Relaxed structures: Cu3AsS4

In Cu3AsS4, one S atom in 16 was replaced by N or Bi. All runs used one cell of 32 atoms, in which the atoms and the lattice relaxed.

N substituting for S in Cu3AsS4 (I-42m), 1 in 16, relaxed in r2SCAN:
32
Lattice="-5.2147 -5.2147 0 -5.1971 5.1971 -0.0148 -0.0234 -5.1913 -10.3689" pbc="T T T"
S -3.943 -6.486 -9.059
S -1.324 -3.891 -9.1
S -3.913 -1.302 -9.065
S -6.552 -3.878 -9.017
Cu -5.251 -7.803 -7.772
Cu -2.627 -5.178 -7.772
Cu -7.859 -5.211 -7.719
Cu -5.218 -2.57 -7.719
S -6.548 -6.528 -6.428
S -9.191 -3.91 -6.438
S -3.901 -3.881 -6.428
S -6.519 -1.239 -6.438
As -5.226 -5.203 -5.176
Cu -7.851 -2.579 -5.166
Cu -2.409 -2.806 -5.006
As -5.345 0.131 -5.026
N -6.381 1.166 -4.015
S -6.517 -3.913 -3.865
S -3.924 -1.291 -3.906
S -9.165 -1.264 -3.835
Cu -7.613 0.17 -2.848
Cu -5.385 2.398 -2.848
Cu -5.189 -2.601 -2.579
Cu -2.614 -0.025 -2.579
S -3.827 -3.927 -1.355
S -1.288 -1.388 -1.355
S -6.546 -1.274 -1.372
S -3.941 1.331 -1.372
Cu -5.201 -5.228 -0.06
As -7.83 -2.6 -0.053
As -2.61 -2.605 0.001
Cu -5.228 0.013 -0.017

N substituting for S in Cu3AsS4 (I-42m), 1 in 16, relaxed in PBEsol:
32
Lattice="-5.1802 -5.1802 0 -5.1582 5.1582 -0.0172 -0.0281 -5.1522 -10.3002" pbc="T T T"
As -2.627 -7.734 -10.298
S -3.947 -6.413 -8.976
S -1.292 -3.888 -9.024
S -3.904 -1.277 -8.995
S -6.494 -3.867 -8.943
Cu -5.223 -7.746 -7.717
Cu -7.807 -5.176 -7.673
Cu -2.615 -5.137 -7.717
Cu -5.184 -2.553 -7.673
S -6.536 -6.506 -6.399
S -9.112 -3.869 -6.411
S -3.855 -3.825 -6.399
S -6.491 -1.248 -6.411
As -5.194 -5.166 -5.151
Cu -7.799 -2.562 -5.13
Cu -2.4 -2.78 -4.967
As -5.308 0.128 -4.992
N -6.355 1.175 -3.971
S -3.873 -1.307 -3.867
S -6.491 -3.869 -3.825
S -9.087 -1.273 -3.797
Cu -7.569 0.154 -2.836
Cu -5.335 2.389 -2.836
Cu -5.154 -2.588 -2.559
Cu -2.592 -0.027 -2.559
S -3.813 -3.924 -1.365
S -1.256 -1.367 -1.365
S -6.484 -1.244 -1.382
S -3.936 1.303 -1.382
As -7.769 -2.591 -0.055
Cu -10.321 -0.04 -0.085
Cu -5.194 0.013 -0.02

Bi substituting for S in Cu3AsS4 (I-42m), 1 in 16, relaxed in r2SCAN:
32
Lattice="-5.25 -5.25 0 -5.3473 5.3473 0.0054 0.054 -5.304 -10.6601" pbc="T T T"
As -2.533 -2.717 -10.601
As -7.905 -2.595 -10.621
Cu -5.25 0 -10.613
S -3.884 -6.616 -9.344
S -6.561 -3.939 -9.336
S -3.891 -1.359 -9.348
S -1.227 -4.023 -9.241
Cu -5.144 -7.943 -7.986
Cu -2.557 -5.356 -7.986
Cu -7.851 -5.281 -8.034
Cu -5.219 -2.649 -8.034
S -6.491 -6.579 -6.762
S -3.921 -4.009 -6.762
S -9.175 -3.97 -6.723
S -6.53 -1.325 -6.723
Cu -2.779 -2.471 -5.58
Cu -7.859 -2.641 -5.374
As -5.309 0.059 -5.401
As -5.272 -5.228 -5.34
S -9.187 -1.313 -4.067
S -3.993 -1.257 -4.093
S -6.594 -3.906 -3.975
Bi -6.819 1.569 -3.712
Cu -5.315 -2.528 -2.695
Cu -2.722 0.065 -2.695
Cu -8.304 -0.167 -2.389
Cu -5.083 3.054 -2.389
S -4.045 -3.856 -1.318
S -6.647 -1.257 -1.331
S -1.394 -1.205 -1.318
S -3.993 1.397 -1.331
Cu -5.279 0.029 -0.009

Bi substituting for S in Cu3AsS4 (I-42m), 1 in 16, relaxed in PBEsol:
32
Lattice="-5.2208 -5.2208 0 -5.3079 5.3079 0.0074 0.0509 -5.2717 -10.5656" pbc="T T T"
As -2.513 -2.708 -10.519
As -7.842 -2.599 -10.514
Cu -5.198 -0.023 -10.544
S -3.885 -6.556 -9.252
S -3.879 -1.342 -9.254
S -6.479 -3.962 -9.197
S -1.187 -4.033 -9.16
Cu -5.102 -7.913 -7.934
Cu -7.792 -5.284 -7.945
Cu -2.528 -5.339 -7.934
Cu -5.158 -2.649 -7.945
S -6.452 -6.596 -6.707
S -3.845 -3.99 -6.707
S -9.093 -3.947 -6.679
S -6.495 -1.349 -6.679
Cu -2.774 -2.447 -5.527
As -5.28 0.059 -5.355
As -5.251 -5.191 -5.286
Cu -7.807 -2.635 -5.341
S -9.123 -1.318 -4.046
S -3.958 -1.263 -4.036
S -6.588 -3.854 -3.908
Bi -6.784 1.563 -3.63
Cu -5.296 -2.493 -2.675
Cu -2.727 0.076 -2.675
Cu -8.295 -0.183 -2.348
Cu -5.037 3.074 -2.348
S -4.058 -3.827 -1.331
S -6.597 -1.21 -1.342
S -1.394 -1.163 -1.331
S -4.011 1.376 -1.342
Cu -5.252 0.032 0.001
